Relaxed structures from a DFT study of gaseous GaCl2(OSiMe3); name: dichloro(trimethylsiloxo)gallium

They can include metastable forms and fragments. An ion may have rearranged or come apart. Learned potentials proposed many of the starting structures.

The neutral form of GaCl2(OSiMe3) (3 C, 2 Cl, 1 Ga, 9 H, 1 O and 1 Si atoms, singlet), relaxed in ωB97X-D3(BJ):
17
pbc="F F F"
Ga -1.142 0.844 -2.41
Cl -2.164 0.333 -4.185
Cl -0.632 2.875 -2.074
C -0.898 0.812 1.358
Si 0.061 -0.306 0.212
C 1.775 0.379 -0.066
C 0.14 -2.041 0.884
O -0.732 -0.393 -1.248
H -0.959 1.836 0.955
H -0.412 0.87 2.346
H -1.924 0.439 1.51
H 1.733 1.4 -0.479
H 2.347 -0.252 -0.765
H 2.336 0.426 0.882
H -0.871 -2.455 1.024
H 0.686 -2.705 0.196
H 0.655 -2.061 1.859

The cation of GaCl2(OSiMe3) (3 C, 2 Cl, 1 Ga, 9 H, 1 O and 1 Si atoms, charge +1, doublet), relaxed in ωB97X-D3(BJ):
17
pbc="F F F"
Ga -0.669 -1.304 2.553
Cl 0.386 0.236 3.52
Cl -1.782 -2.866 3.341
C -0.209 -0.775 -2.084
Si -0.28 -0.094 -0.382
C 1.877 0.305 -0.061
C -0.939 1.597 -0.095
O -0.524 -1.175 0.759
H 0.375 -1.706 -2.131
H -1.247 -1.012 -2.382
H 0.193 -0.044 -2.8
H 2.277 -0.703 -0.222
H 1.818 0.672 0.971
H 2.026 1.043 -0.859
H -2.036 1.555 -0.218
H -0.72 1.959 0.921
H -0.545 2.313 -0.831

The anion of GaCl2(OSiMe3) (3 C, 2 Cl, 1 Ga, 9 H, 1 O and 1 Si atoms, charge -1, doublet), relaxed in ωB97X-D3(BJ):
17
pbc="F F F"
Ga -0.993 0.666 -2.756
Cl -3.201 0.792 -2.273
Cl -0.092 2.698 -2.275
C -1.054 0.753 0.935
Si 0.16 -0.328 -0.002
C 1.877 0.42 0.172
C 0.193 -2.023 0.822
O -0.25 -0.518 -1.557
H -1.072 1.767 0.504
H -0.78 0.829 2.001
H -2.075 0.344 0.86
H 1.895 1.417 -0.296
H 2.629 -0.208 -0.334
H 2.169 0.523 1.232
H -0.804 -2.493 0.778
H 0.904 -2.69 0.308
H 0.493 -1.95 1.881

The neutral form of GaCl(OSiMe3) (3 C, 1 Cl, 1 Ga, 9 H, 1 O and 1 Si atoms, doublet), relaxed in ωB97X-D3(BJ):
16
pbc="F F F"
Ga 0.251 -2.666 1.613
Cl -1.898 -2.945 1.452
C -0.553 -0.624 -1.501
Si 0.299 0.039 0.023
C -0.937 0.926 1.107
C 1.698 1.178 -0.449
O 0.964 -1.224 0.873
H 0.154 -1.171 -2.145
H -1.372 -1.309 -1.229
H -0.985 0.196 -2.098
H -1.38 1.785 0.576
H -1.758 0.252 1.4
H -0.459 1.307 2.024
H 2.216 1.557 0.446
H 1.323 2.045 -1.018
H 2.438 0.654 -1.074

The cation of GaCl(OSiMe3) (3 C, 1 Cl, 1 Ga, 9 H, 1 O and 1 Si atoms, charge +1, singlet), relaxed in ωB97X-D3(BJ):
16
pbc="F F F"
Ga 1.007 1.087 -0.921
Cl -0.534 1.447 0.792
C 0.09 -1.536 1.99
Si -0.514 -0.787 0.434
C -2.199 -1.211 -0.138
C 2.001 2.477 -1.777
O 0.609 -0.631 -0.751
H -0.641 -1.396 2.801
H 0.223 -2.62 1.837
H 1.056 -1.113 2.303
H -2.219 -2.274 -0.433
H -2.933 -1.07 0.67
H -2.504 -0.608 -1.006
H 2.617 2.053 -2.582
H 1.298 3.217 -2.188
H 2.644 2.965 -1.03

The anion of GaCl(OSiMe3) (3 C, 1 Cl, 1 Ga, 9 H, 1 O and 1 Si atoms, charge -1, singlet), relaxed in ωB97X-D3(BJ):
16
pbc="F F F"
Ga 0.45 -2.857 1.763
Cl -1.926 -2.684 1.278
C -0.556 -0.617 -1.502
Si 0.299 -0.048 0.074
C -0.941 0.924 1.102
C 1.655 1.166 -0.444
O 0.973 -1.263 0.894
H 0.155 -1.15 -2.157
H -1.374 -1.308 -1.247
H -0.972 0.236 -2.067
H -1.359 1.773 0.533
H -1.764 0.261 1.408
H -0.461 1.323 2.012
H 2.178 1.563 0.442
H 1.241 2.019 -1.011
H 2.403 0.662 -1.078
